Relaxed point defects in AgLiAl2Zn4O8 (P21/c)

Each is one defect in a periodic cell, named by the atoms that it adds and removes. Nearby atoms may have rearranged, and its site needn't be the most stable one. Unless it was free, the lattice is the bulk crystal's, which may come from another functional.

Al in place of one O atom (Ag8Al17Li8O63Zn32, charge +3), loosely relaxed in r2SCAN:
128
Lattice="0 10.4689 0 -0.0532 0 10.8945 13.1617 0 -0.0174" pbc="T T T"
O 1.562 1.554 0.618
Ag 8.364 2.841 0.621
O 8.336 6.594 0.686
O 1.638 6.809 0.691
Li 1.622 3.659 0.823
Li 1.603 8.872 0.784
O 11.625 0.818 0.894
Al 11.625 4.313 0.887
O 11.561 6.079 0.941
Al 11.618 9.504 0.876
Al 4.789 4.176 1.049
Al 4.942 9.41 0.985
Ag 8.371 10.267 1.112
O 5.011 0.722 1.344
O 4.948 5.908 1.315
Zn 3.129 1.246 1.536
Zn 6.702 6.805 1.625
Zn 13.137 1.727 1.75
O 13.073 3.722 1.736
Zn 3.296 6.928 1.683
Zn 9.938 6.936 1.708
O 10.168 8.944 1.744
O 13.051 8.918 1.729
Al 6.523 1.52 1.825
O 10.26 3.593 1.772
Zn 13.139 6.907 1.756
O 6.371 8.767 1.757
O 3.42 8.961 1.753
Zn 10.237 1.643 1.933
O 3.33 3.598 1.905
O 5.945 3.197 2.092
O 7.022 0.85 3.403
Zn 4.328 2.588 3.374
O 7.035 6.112 3.491
O 0.155 1.091 3.601
O 3.034 1.105 3.552
Zn 9.924 4.292 3.582
Zn 13.137 4.326 3.599
Zn 2.901 4.594 3.642
O 0.123 6.34 3.648
O 9.861 6.274 3.591
O 2.921 6.463 3.576
Zn 6.613 9.215 3.631
Zn 0.03 9.549 3.584
O 9.887 0.955 3.686
Zn 9.988 9.4 3.657
Zn 3.244 9.479 3.656
Zn 6.66 4.25 3.757
O 8.292 3.297 4.084
O 8.311 8.565 4.208
Ag 5.063 6.708 4.318
Al 8.396 1.562 4.365
Al 8.396 6.806 4.386
Al 1.56 1.697 4.462
O 1.591 3.473 4.458
Al 1.507 7.018 4.502
O 1.62 8.783 4.454
Li 11.609 1.011 4.597
Li 11.551 6.303 4.569
O 4.819 3.964 4.674
O 11.542 4.175 4.685
O 4.914 9.211 4.707
O 11.613 9.384 4.708
Ag 5.426 0.997 4.91
O 1.591 1.085 6.091
O 8.261 1.191 6.082
O 1.578 6.357 6.118
O 8.284 6.4 6.1
O 11.555 1.805 6.342
Al 11.607 3.579 6.333
Li 1.584 4.202 6.298
Li 1.604 9.45 6.278
O 11.546 7.029 6.381
Al 11.629 8.796 6.364
Al 4.77 3.678 6.461
Ag 8.16 3.699 6.505
Al 4.808 8.851 6.474
Ag 8.181 8.879 6.594
O 4.842 1.929 6.746
O 4.886 7.105 6.658
Zn 9.98 0.949 7.117
Zn 6.617 6.297 7.143
Zn 13.106 0.938 7.18
Zn 3.168 0.991 7.216
Zn 6.642 1.027 7.202
O 10.236 4.24 7.23
O 13.048 4.167 7.175
O 3.31 4.262 7.227
Zn 9.95 6.204 7.184
Zn 13.111 6.176 7.219
Zn 3.196 6.263 7.2
O 13.073 9.397 7.184
O 3.338 9.47 7.206
O 6.148 4.373 7.297
O 10.263 9.472 7.264
O 6.156 9.59 7.335
O 0.036 1.561 9.046
O 9.798 1.612 8.991
O 2.844 1.662 9.022
O 6.932 1.768 8.959
Zn 9.935 3.634 9.047
O 2.884 6.885 9.041
O 6.966 6.883 9.008
Zn 0.011 3.583 9.058
Zn 3.174 3.619 9.094
Zn 6.493 3.71 9.13
O 0.073 6.765 9.101
O 9.776 6.766 9.065
Zn -0.001 8.773 9.056
Zn 3.179 8.844 9.087
Zn 9.896 8.765 9.082
Zn 6.552 8.807 9.151
Al 8.322 0.98 9.637
O 8.237 9.71 9.616
Ag 4.901 1.058 9.702
O 8.235 4.388 9.769
Ag 4.927 6.304 9.763
Al 1.461 0.952 9.856
O 1.59 4.424 9.929
Al 1.518 6.198 9.935
Al 8.334 6.174 9.899
O 1.576 9.658 9.886
Li 11.51 1.578 9.976
Li 11.514 6.778 10.005
O 11.544 3.694 10.142
O 11.533 8.897 10.134
O 4.84 3.76 10.243
O 4.865 9.12 10.151

Al in place of one O atom (Ag8Al17Li8O63Zn32, charge +5), loosely relaxed in r2SCAN:
128
Lattice="0 10.4689 0 -0.0532 0 10.8945 13.1617 0 -0.0174" pbc="T T T"
O 1.599 1.752 0.539
Li 1.497 8.667 0.521
O 1.545 6.733 0.616
Li 1.685 3.781 0.709
O 8.271 6.909 0.742
O 8.238 1.244 0.798
Al 11.508 4.28 0.882
O 11.476 6.042 0.884
Al 4.835 4.195 0.974
Al 11.809 9.617 0.998
O 11.561 0.899 1.054
Ag 8.171 4.113 1.069
O 4.905 5.947 1.222
Ag 8.104 9.326 1.178
Al 4.615 9.488 1.159
Zn 13.093 1.933 1.352
O 4.743 0.737 1.529
Zn 3.205 6.689 1.54
Zn 3.15 1.778 1.699
O 13.07 3.895 1.747
Zn 0.036 6.327 1.674
Zn 6.567 6.836 1.743
Zn 6.557 1.527 1.778
Zn 9.875 1.64 1.819
O 6.158 3.443 1.839
O 3.319 3.733 1.792
Zn 9.943 6.889 1.79
O 10.249 3.572 1.862
O 3.018 8.972 1.871
O 0.217 9.303 1.907
O 10.745 8.712 2.103
O 5.69 8.573 2.228
Al 1.672 9.698 2.84
O 1.918 0.938 3.184
Zn 12.307 8.385 3.432
O 7.027 6.001 3.486
O 2.954 6.445 3.533
O 6.863 0.929 3.643
Zn 6.575 4.063 3.65
Zn 3.311 4.462 3.624
O 9.846 6.213 3.641
O 0.001 6.572 3.614
O 9.724 0.995 3.669
Zn 9.879 4.22 3.681
Zn 13.136 4.169 3.673
Zn 3.937 8.26 3.664
Zn 9.787 9.523 3.68
Zn 6.561 9.488 3.802
O 8.212 8.514 4.035
O 8.26 3.336 4.25
O 1.715 8.752 4.315
Ag 4.663 1.407 4.354
O 1.677 3.576 4.431
Al 8.359 6.781 4.388
Al 8.267 1.59 4.48
Al 1.523 6.996 4.473
Al 1.914 1.872 4.639
O 4.857 3.916 4.678
O 11.573 4.156 4.728
Li 11.439 6.129 4.714
Li 11.274 0.928 4.764
Ag 5.461 6.467 4.826
O 4.839 9.458 4.835
O 11.496 9.464 4.762
O 1.597 1.14 6.131
O 1.533 6.371 6.083
O 8.274 6.534 6.14
O 8.247 1.194 6.196
Li 1.617 9.49 6.205
Li 1.591 4.303 6.306
O 11.496 1.824 6.407
Al 11.577 3.594 6.41
O 11.501 7.077 6.373
Al 11.569 8.849 6.418
Al 4.811 3.683 6.456
O 4.877 1.919 6.625
Ag 8.175 3.747 6.619
Al 4.785 8.998 6.552
Ag 8.145 8.972 6.574
O 4.824 7.221 6.694
O 13.071 9.43 7.147
Zn 13.074 0.954 7.194
Zn 6.583 1.115 7.246
O 13.051 4.194 7.171
O 3.323 4.3 7.166
Zn 13.052 6.206 7.199
Zn 3.165 6.292 7.192
Zn 3.261 1.009 7.26
Zn 9.887 1.023 7.292
O 10.253 4.323 7.315
O 6.14 4.445 7.324
Zn 9.911 6.288 7.274
Zn 6.643 6.36 7.273
O 3.278 9.517 7.271
O 10.257 9.547 7.358
O 6.13 9.668 7.445
O 2.896 1.694 9.015
Zn -0.029 3.559 9.038
Zn 3.182 3.648 9.036
O 2.83 6.948 9.012
Zn -0.014 8.865 9.02
O 0.029 1.55 9.065
O 9.718 1.661 9.147
O 6.917 1.815 9.076
Zn 9.846 3.657 9.131
O 0.009 6.844 9.063
O 9.779 6.95 9.125
O 6.916 7.073 9.06
Zn 3.183 8.9 9.123
Zn 6.539 3.753 9.166
Zn 9.918 8.937 9.195
Zn 6.464 8.986 9.273
O 8.23 4.64 9.714
Ag 4.893 6.332 9.696
O 8.217 9.757 9.725
Al 1.513 1.009 9.84
O 1.553 4.45 9.819
Al 1.459 6.2 9.803
Al 8.262 1.045 9.918
Ag 4.94 1.15 9.926
Al 8.305 6.408 9.914
O 1.556 9.712 9.898
Li 11.444 1.548 9.958
Li 11.49 6.89 10.016
O 4.812 3.843 10.149
O 11.536 3.612 10.182
O 11.62 9.013 10.266
O 4.756 9.143 10.343

Al in place of one Li atom (Ag8Al17Li7O64Zn32, charge +2), loosely relaxed in r2SCAN:
128
Lattice="0 10.4689 0 -0.0532 0 10.8945 13.1617 0 -0.0174" pbc="T T T"
O 8.293 1.393 0.702
O 1.563 1.533 0.713
O 8.294 6.666 0.673
O 1.575 6.786 0.688
Li 1.637 3.678 0.827
Li 1.643 8.883 0.821
Al 11.622 4.295 0.918
Al 11.623 9.514 0.934
O 11.539 0.82 1.005
Al 4.808 4.159 1.022
O 11.549 6.063 0.952
Al 4.809 9.396 1.044
Ag 8.145 4.161 1.078
Ag 8.158 9.346 1.064
O 4.88 0.679 1.299
O 4.882 5.912 1.252
Zn 6.592 1.526 1.725
Zn 9.93 1.683 1.704
Zn 13.108 1.724 1.732
Zn 6.594 6.749 1.704
Zn 3.223 1.599 1.765
O 3.33 3.586 1.792
O 10.27 3.602 1.822
O 13.072 3.707 1.753
Zn 3.227 6.823 1.752
Zn 9.934 6.847 1.752
Zn 13.133 6.896 1.768
O 3.329 8.818 1.804
O 13.08 8.948 1.764
O 6.164 3.437 1.889
O 6.166 8.67 1.904
O 10.291 8.823 1.866
O 7.083 0.795 3.513
O 6.982 6.062 3.532
O 2.734 0.923 3.556
Zn 3.202 4.241 3.648
Zn 0.041 4.331 3.619
Zn 9.889 4.26 3.633
O 2.855 6.193 3.586
O 9.814 6.245 3.639
Zn 0.105 9.443 3.606
Zn 9.832 9.387 3.632
Zn 6.532 4.147 3.704
O 0.049 6.34 3.67
Zn 6.522 9.374 3.717
Zn 3.206 9.462 3.656
O 9.962 1.056 3.756
O 13.062 1.145 3.753
O 8.269 3.312 4.157
O 8.243 8.54 4.229
Ag 4.943 1.491 4.291
Ag 4.958 6.742 4.33
Al 8.339 1.582 4.432
Al 8.319 6.775 4.416
Al 1.498 1.684 4.524
O 1.574 3.438 4.463
Al 1.52 6.873 4.508
O 1.59 8.654 4.508
Al 11.52 0.966 4.628
Li 11.514 6.241 4.575
O 4.85 3.985 4.719
O 11.556 4.067 4.669
O 4.846 9.314 4.747
O 11.561 9.619 4.786
O 8.274 1.205 6.145
O 8.26 6.417 6.144
O 1.527 1.073 6.154
O 11.516 1.732 6.237
O 1.543 6.29 6.154
Al 11.597 3.576 6.343
Li 1.604 4.199 6.284
O 11.519 7.056 6.345
Li 1.617 9.403 6.314
Al 11.599 8.814 6.423
Al 4.776 3.668 6.459
Ag 8.121 3.737 6.545
Al 4.781 8.929 6.476
Ag 8.126 8.89 6.617
O 4.851 1.91 6.663
O 4.85 7.171 6.674
Zn 3.207 1.016 7.224
Zn 6.554 1.088 7.176
O 13.036 4.114 7.184
O 3.304 4.249 7.228
Zn 3.204 6.248 7.211
Zn 9.92 6.206 7.204
Zn 13.087 6.162 7.228
Zn 6.55 6.323 7.168
O 13.053 9.385 7.219
O 3.305 9.498 7.247
Zn -0.004 0.907 7.33
Zn 9.834 0.96 7.294
O 10.252 4.226 7.254
O 6.121 4.401 7.327
O 10.25 9.513 7.291
O 6.132 9.644 7.349
O 2.82 1.659 9.039
O 6.951 1.795 8.987
O 2.836 6.894 9.031
O 6.948 7.031 8.979
O 0.016 1.546 9.133
O 9.785 1.648 9.098
Zn -0.003 3.578 9.091
Zn 3.171 3.616 9.096
Zn 9.883 3.658 9.115
O 0.026 6.757 9.101
O 9.789 6.865 9.059
Zn 0.008 8.765 9.111
Zn 3.175 8.848 9.11
Zn 9.881 8.857 9.132
Zn 6.499 3.716 9.154
Zn 6.498 8.946 9.175
O 8.226 4.55 9.611
O 8.234 9.786 9.612
Ag 4.926 1.105 9.802
Ag 4.931 6.332 9.778
Al 8.302 6.306 9.832
Al 8.292 1.069 9.855
O 1.562 4.423 9.913
Al 1.491 6.194 9.931
O 1.558 9.658 9.918
Al 1.486 0.959 9.951
Li 11.488 6.805 10.03
Li 11.485 1.593 10.054
O 11.53 3.694 10.17
O 4.82 3.809 10.185
O 11.532 8.934 10.182
O 4.821 9.073 10.202

Al in place of one Ag atom (Ag7Al17Li8O64Zn32, charge +2), loosely relaxed in r2SCAN:
128
Lattice="0 10.4689 0 -0.0532 0 10.8945 13.1617 0 -0.0174" pbc="T T T"
O 8.234 1.39 0.736
O 1.617 1.513 0.732
O 8.262 6.666 0.658
O 1.592 6.785 0.675
Li 1.613 3.676 0.803
Li 1.599 8.899 0.84
Al 4.817 4.212 0.944
Al 11.628 4.266 0.934
O 11.543 6.039 0.949
O 11.541 0.816 1.003
Al 11.614 9.508 0.951
Ag 8.248 4.148 1.056
Al 4.801 9.406 1.084
Ag 8.15 9.366 1.128
O 4.884 5.961 1.212
O 4.887 0.683 1.369
Zn 3.248 1.643 1.747
Zn 6.568 1.588 1.717
O 3.352 3.618 1.724
Zn 3.212 6.827 1.739
Zn 6.604 6.774 1.692
Zn 9.938 6.857 1.744
Zn 9.925 1.621 1.789
Zn 13.125 1.684 1.788
O 6.178 3.497 1.798
O 13.089 3.692 1.757
Zn 13.113 6.906 1.764
O 10.255 8.814 1.846
O 13.068 8.919 1.77
O 10.287 3.565 1.854
O 3.317 8.849 1.855
O 6.131 8.691 1.994
O 6.929 6.063 3.549
O 9.594 0.932 3.618
O 0.246 1.037 3.641
Zn 6.545 4.137 3.62
Zn 3.198 4.206 3.585
Zn 0.024 4.303 3.634
O 2.906 6.167 3.598
O 9.769 6.232 3.619
Zn 0.031 9.503 3.644
Zn 9.91 4.23 3.671
O 0.094 6.322 3.652
Zn 6.547 9.444 3.746
Zn 9.9 9.43 3.678
Zn 3.187 9.497 3.679
O 3.231 1.148 3.807
O 6.546 1.08 3.825
O 8.232 3.335 4.165
O 8.197 8.565 4.199
Ag 4.946 6.682 4.278
Al 8.301 6.797 4.4
Al 8.202 1.601 4.452
Al 1.615 1.686 4.531
O 1.619 3.447 4.454
O 4.868 3.372 4.545
Al 1.538 6.879 4.494
O 1.642 8.663 4.484
Li 11.516 1.036 4.569
Al 4.881 1.324 4.607
Li 11.517 6.286 4.57
O 11.563 4.164 4.714
O 11.559 9.447 4.721
O 4.854 9.794 4.85
O 1.575 6.297 6.142
O 8.248 6.438 6.128
O 1.585 1.073 6.161
O 8.236 1.218 6.166
Li 1.588 4.211 6.259
Li 1.584 9.39 6.315
O 4.865 1.695 6.414
O 11.526 1.809 6.382
Al 4.797 3.524 6.354
Al 11.614 3.585 6.37
O 11.528 7.061 6.375
Al 11.597 8.835 6.374
O 4.863 7.209 6.523
Al 4.789 8.984 6.49
Ag 8.243 3.744 6.555
Ag 8.188 8.897 6.615
O 3.363 4.179 7.115
Zn 6.545 6.29 7.113
Zn 13.087 0.946 7.235
Zn 9.929 1.011 7.229
O 13.068 4.158 7.196
O 6.121 4.318 7.176
Zn 3.235 6.233 7.163
Zn 9.935 6.249 7.208
Zn 13.088 6.182 7.224
O 13.051 9.404 7.206
Zn 3.147 0.952 7.297
Zn 6.641 1.011 7.26
O 10.286 4.294 7.295
O 3.302 9.454 7.28
O 10.255 9.527 7.293
O 6.148 9.601 7.395
O 6.926 6.995 8.932
O 6.909 1.791 9.02
Zn 3.157 3.64 9.041
O 2.855 6.854 8.992
O 0.058 1.54 9.123
O 9.746 1.643 9.102
O 2.865 1.668 9.061
Zn -0.019 3.559 9.079
Zn 9.893 3.64 9.115
Zn 6.511 3.732 9.085
O 0.043 6.789 9.1
O 9.768 6.892 9.07
Zn -0.012 8.807 9.091
Zn 3.17 8.809 9.149
Zn 9.891 8.89 9.129
Zn 6.515 8.909 9.22
O 8.209 4.551 9.578
Ag 4.931 6.327 9.701
O 8.213 9.781 9.655
Al 8.291 6.304 9.816
Ag 4.922 1.096 9.851
Al 8.28 1.067 9.882
O 1.574 4.422 9.882
Al 1.49 6.195 9.915
O 1.578 9.655 9.925
Al 1.501 0.957 9.958
Li 11.489 6.818 10.028
Li 11.488 1.57 10.052
O 4.824 3.848 10.107
O 11.531 3.677 10.179
O 11.533 8.945 10.186
O 4.825 9.07 10.248

Al in place of one Zn atom (Ag8Al17Li8O64Zn31, charge +1), loosely relaxed in r2SCAN:
128
Lattice="0 10.4689 0 -0.0532 0 10.8945 13.1617 0 -0.0174" pbc="T T T"
O 8.262 1.404 0.685
O 8.257 6.656 0.69
O 1.571 6.758 0.704
O 1.741 1.478 0.777
Li 1.625 3.712 0.833
Li 1.593 8.852 0.826
O 11.569 0.813 0.94
Al 11.631 4.265 0.922
Al 11.619 9.504 0.924
Al 4.834 4.136 1.025
O 11.542 6.036 0.953
Al 4.758 9.444 1.033
Ag 8.211 4.142 1.099
Ag 8.162 9.362 1.093
O 4.687 0.762 1.319
O 4.846 5.88 1.286
Zn 6.581 1.522 1.714
O 13.102 3.678 1.739
Zn 6.567 6.781 1.709
Al 3.19 1.611 1.805
Zn 9.941 1.608 1.755
Zn 13.104 1.679 1.788
O 3.401 3.394 1.817
O 10.3 3.557 1.837
Zn 3.21 6.839 1.758
Zn 9.932 6.852 1.762
Zn 13.097 6.914 1.783
O 3.295 8.838 1.792
O 10.267 8.813 1.825
O 13.07 8.928 1.757
O 6.183 3.432 1.888
O 6.111 8.718 1.883
O 2.835 1.032 3.442
O 6.958 0.822 3.517
O 6.957 6.076 3.528
O 9.8 0.967 3.618
Zn 0.01 4.302 3.633
O 2.857 6.179 3.58
O 9.795 6.204 3.626
Zn 0.003 9.514 3.638
O 0.064 1.071 3.655
Zn 3.21 4.247 3.693
Zn 6.558 4.152 3.708
Zn 9.918 4.208 3.659
O 0.061 6.313 3.662
Zn 6.533 9.368 3.719
Zn 9.913 9.441 3.658
Zn 3.182 9.465 3.657
O 8.257 3.297 4.16
O 8.245 8.538 4.161
Ag 4.952 6.759 4.332
Ag 4.975 1.491 4.412
Al 8.323 1.542 4.381
O 1.595 3.433 4.449
Al 8.322 6.785 4.393
Al 1.503 1.667 4.476
Al 1.511 6.89 4.49
O 1.594 8.668 4.463
Li 11.51 1.032 4.595
Li 11.507 6.276 4.592
O 4.864 3.999 4.733
O 11.564 4.15 4.722
O 4.824 9.325 4.739
O 11.555 9.393 4.727
O 1.583 1.069 6.115
O 8.266 1.2 6.117
O 1.554 6.316 6.143
O 8.257 6.442 6.128
Li 1.595 4.208 6.277
Li 1.592 9.419 6.286
O 11.547 1.801 6.413
Al 11.606 3.575 6.379
O 11.524 7.043 6.403
Al 11.599 8.816 6.383
Al 4.793 3.69 6.479
Ag 8.158 3.719 6.532
Al 4.776 8.932 6.472
Ag 8.156 8.948 6.544
O 4.86 1.936 6.723
O 4.854 7.176 6.675
Zn 13.116 0.945 7.249
Zn 3.2 1.02 7.225
Zn 9.925 1 7.209
Zn 6.594 1.092 7.154
O 13.061 4.152 7.206
O 3.309 4.265 7.232
Zn 9.916 6.232 7.216
Zn 13.087 6.173 7.23
Zn 3.198 6.265 7.205
Zn 6.574 6.343 7.157
O 13.054 9.401 7.211
O 3.3 9.494 7.247
O 10.256 4.275 7.277
O 6.141 4.422 7.334
O 10.25 9.514 7.282
O 6.132 9.647 7.333
O 6.964 1.801 8.974
O 2.854 6.884 9.048
O 6.927 7.028 8.992
O 9.784 1.642 9.078
O 2.866 1.652 9.062
Zn 0.003 3.567 9.086
Zn 3.179 3.616 9.089
Zn 9.889 3.641 9.103
O 0.047 6.77 9.111
O 9.766 6.88 9.08
Zn -0.006 8.79 9.088
Zn 3.165 8.84 9.103
Zn 9.886 8.875 9.106
O 0.085 1.545 9.154
Zn 6.526 3.72 9.15
Zn 6.509 8.95 9.156
O 8.232 4.553 9.626
O 8.224 9.782 9.62
Ag 4.981 1.097 9.74
Al 8.308 1.067 9.842
Ag 4.939 6.335 9.795
Al 8.291 6.309 9.849
O 1.583 4.415 9.933
Al 1.493 6.191 9.939
O 1.568 9.648 9.939
Al 1.531 0.946 9.966
Li 11.499 1.582 10.024
Li 11.486 6.81 10.03
O 11.541 3.688 10.165
O 4.829 3.806 10.19
O 11.533 8.922 10.168
O 4.814 9.141 10.194

Li in place of one Zn atom (Ag16Al32Li17O128Zn63, charge -1), relaxed in r2SCAN:
256
Lattice="0.0532 10.4689 -10.8945 -0.0532 10.4689 10.8945 13.1617 10.4689 -0.0174" pbc="T T T"
O 1.629 12.016 -10.194
O 8.342 17.108 -10.209
Al 11.676 19.976 -9.966
Al 4.868 14.633 -9.857
Zn 6.658 17.199 -9.181
Zn 3.308 12.07 -9.144
O 3.368 14.082 -9.109
Zn 9.99 17.314 -9.129
O 10.328 19.278 -9.065
O 13.128 19.402 -9.139
Zn 13.174 22.616 -9.11
O 6.195 13.91 -9.001
O 7.03 16.523 -7.352
Zn 0.081 9.534 -7.258
O 2.913 11.447 -7.297
O 9.861 16.68 -7.261
O 0.111 11.553 -7.228
Zn 6.587 14.578 -7.22
Zn 3.248 14.711 -7.245
Zn 9.967 19.907 -7.236
Ag 5.049 12.024 -6.669
O 8.316 13.789 -6.687
O 8.309 19.002 -6.724
Ag 5.018 17.21 -6.571
Al 8.381 17.245 -6.496
O 1.647 8.669 -6.425
Al 1.565 12.133 -6.4
O 1.637 13.906 -6.419
Li 11.571 16.734 -6.309
Li 11.567 21.968 -6.309
O 4.895 14.527 -6.152
O 11.614 19.859 -6.173
O 1.608 6.31 -4.753
O 8.326 11.676 -4.757
O 8.316 16.909 -4.759
O 8.312 22.134 -4.771
O 1.602 11.548 -4.747
O 1.6 16.78 -4.749
Li 1.65 9.438 -4.619
Li 1.645 14.669 -4.614
Al 11.655 14.045 -4.518
O 11.577 17.503 -4.501
Al 11.654 19.275 -4.521
O 11.574 22.739 -4.503
Al 11.649 24.511 -4.521
Al 4.838 8.919 -4.429
Al 4.832 14.153 -4.43
Al 4.833 19.386 -4.422
Ag 8.197 14.18 -4.344
Ag 8.2 19.416 -4.347
O 4.909 12.4 -4.213
O 4.907 17.633 -4.196
Zn 6.627 11.569 -3.76
Zn 3.254 6.256 -3.687
O 3.361 9.493 -3.659
Zn 3.258 11.493 -3.698
Zn 9.974 11.466 -3.683
O 13.107 14.622 -3.688
O 3.355 14.724 -3.655
Zn 13.144 16.639 -3.667
Zn 3.249 16.723 -3.689
Zn 9.972 16.693 -3.681
Zn 6.625 16.794 -3.737
O 13.105 19.855 -3.692
O 3.358 19.96 -3.654
Zn 9.968 21.924 -3.684
Zn 13.14 21.875 -3.664
Zn 6.627 22.026 -3.726
O 13.099 25.088 -3.69
Zn 13.137 27.107 -3.665
O 6.186 9.647 -3.561
O 10.308 14.739 -3.611
O 6.179 14.878 -3.554
O 10.307 19.967 -3.62
O 6.183 20.109 -3.56
O 10.301 25.204 -3.618
O 2.881 6.893 -1.861
O 2.886 12.12 -1.862
O 7.001 12.259 -1.92
O 2.883 17.357 -1.862
O 7.001 17.496 -1.916
O 7.019 22.737 -1.928
Zn 0.049 3.552 -1.807
O 0.082 6.771 -1.786
Zn 0.044 8.791 -1.809
Zn 3.218 8.848 -1.797
O 0.086 12.002 -1.783
O 9.832 12.11 -1.814
Zn 0.048 14.021 -1.807
Zn 3.221 14.076 -1.794
Zn 9.94 14.109 -1.785
O 0.086 17.237 -1.784
O 9.831 17.341 -1.818
Zn 3.226 19.319 -1.783
Zn 9.934 19.344 -1.783
O 9.84 22.572 -1.831
Zn 9.941 24.564 -1.786
Zn 6.562 8.943 -1.744
Zn 6.561 14.179 -1.738
Zn 6.556 19.424 -1.721
O 8.279 9.782 -1.279
O 8.279 15.017 -1.277
O 8.279 20.25 -1.307
O 8.29 25.486 -1.292
Ag 4.988 6.333 -1.116
Al 8.352 11.535 -1.055
Ag 4.988 11.564 -1.126
Ag 4.985 16.807 -1.112
Al 8.352 16.774 -1.052
O 1.612 4.424 -0.976
Al 1.535 6.195 -0.957
O 1.614 9.656 -0.977
Al 1.539 11.427 -0.955
O 1.617 14.887 -0.977
Al 1.539 16.661 -0.957
O 1.615 20.125 -0.974
Al 8.361 22.004 -1.04
Ag 5.034 22.081 -1.014
Li 11.545 12.051 -0.856
Li 11.54 17.289 -0.857
Li 11.538 22.519 -0.853
Li 11.543 27.753 -0.858
O 4.875 9.058 -0.711
O 11.585 14.161 -0.72
O 4.875 14.281 -0.706
O 11.583 19.397 -0.722
O 4.872 19.496 -0.702
O 11.588 24.632 -0.723
O 1.57 6.781 0.694
O 8.286 11.88 0.68
O 1.578 12.011 0.697
O 8.286 17.118 0.68
O 1.579 17.241 0.695
O 8.301 22.324 0.676
Li 1.617 3.651 0.833
Li 1.617 8.888 0.832
Li 1.62 14.12 0.834
Li 1.625 19.356 0.835
Al 11.619 14.747 0.931
Al 11.621 19.985 0.931
Al 11.62 25.213 0.931
O 11.549 26.987 0.949
Al 4.81 9.394 1.025
O 11.547 11.28 0.952
Al 4.81 14.629 1.027
O 11.54 16.518 0.951
Al 4.806 19.891 1.032
O 11.552 21.755 0.955
Ag 8.173 9.355 1.089
Ag 8.171 14.611 1.093
Ag 8.146 19.959 1.143
Ag 8.116 24.933 1.054
O 4.872 5.932 1.246
O 4.867 21.625 1.248
O 4.883 11.149 1.251
O 4.884 16.379 1.254
Zn 6.602 11.984 1.709
Zn 6.599 17.24 1.707
Li 6.581 22.487 1.745
Zn 3.217 6.826 1.759
O 3.329 8.83 1.79
Zn 3.224 12.06 1.759
Zn 9.943 12.088 1.763
O 10.271 14.046 1.831
O 3.333 14.058 1.794
O 13.07 14.17 1.76
Zn 3.232 17.306 1.759
Zn 9.935 17.347 1.763
Zn 13.108 17.387 1.782
O 3.327 19.289 1.796
O 10.272 19.291 1.831
O 13.075 19.405 1.759
Zn 9.906 22.556 1.752
Zn 13.109 22.618 1.787
O 10.266 24.528 1.822
O 13.076 24.638 1.759
Zn 13.116 27.85 1.78
O 6.16 8.665 1.886
O 6.16 13.902 1.889
O 6.151 19.136 1.888
O 6.975 11.283 3.53
O 6.978 16.522 3.529
O 6.979 21.78 3.544
Zn 0.022 4.302 3.639
O 2.855 6.206 3.592
Zn 0.014 9.534 3.639
O 2.865 11.432 3.591
O 9.803 11.438 3.626
Zn 0.022 14.766 3.639
O 2.862 16.665 3.588
O 9.801 16.68 3.625
Zn 3.204 19.964 3.65
O 9.815 21.931 3.638
O 0.055 6.321 3.664
Zn 6.535 9.361 3.71
Zn 3.189 9.472 3.655
O 0.066 11.552 3.669
Zn 6.535 14.61 3.711
Zn 3.194 14.714 3.657
Zn 9.908 14.686 3.659
O 0.064 16.786 3.663
Zn 6.543 19.902 3.682
Zn 9.899 19.938 3.656
Zn 9.909 25.144 3.651
O 8.252 13.764 4.165
O 8.252 19.005 4.169
Ag 4.966 11.985 4.332
Ag 4.966 17.242 4.318
Al 8.326 12.011 4.392
Al 8.324 17.255 4.393
Al 8.318 22.492 4.389
Al 1.507 6.896 4.494
O 1.585 8.669 4.474
Al 1.517 12.126 4.497
O 1.592 13.899 4.473
Al 1.516 17.366 4.489
Li 11.51 16.742 4.587
Li 11.516 21.979 4.589
O 4.846 9.266 4.738
O 4.85 14.499 4.74
O 11.555 14.63 4.723
O 4.85 19.717 4.734
O 11.553 19.864 4.726
O 11.561 25.097 4.725
O 1.559 11.545 6.15
O 8.26 16.903 6.128
Li 1.595 9.436 6.283
Li 1.598 14.669 6.281
O 11.517 17.507 6.398
Al 11.596 19.28 6.376
O 11.529 22.742 6.403
Al 4.784 14.154 6.475
Ag 8.146 14.176 6.543
Ag 8.149 19.43 6.523
O 4.857 12.4 6.699
O 4.861 17.633 6.706
Zn 3.203 11.49 7.225
O 3.307 14.726 7.241
Zn 9.913 16.691 7.215
Zn 6.578 16.794 7.164
O 13.049 19.855 7.204
Zn 13.095 21.874 7.235
O 6.135 14.876 7.338
O 10.25 19.974 7.283
O 2.848 12.119 9.049
O 6.956 17.496 8.984
Zn -0.003 8.791 9.086
O 0.038 12.004 9.114
Zn 3.168 14.075 9.111
O 9.779 17.341 9.079
Zn 9.883 19.336 9.107
Zn 6.511 14.175 9.173
Al 1.492 11.431 9.946
Al 8.304 16.764 9.851
O 4.818 14.32 10.182
O 11.531 19.395 10.17
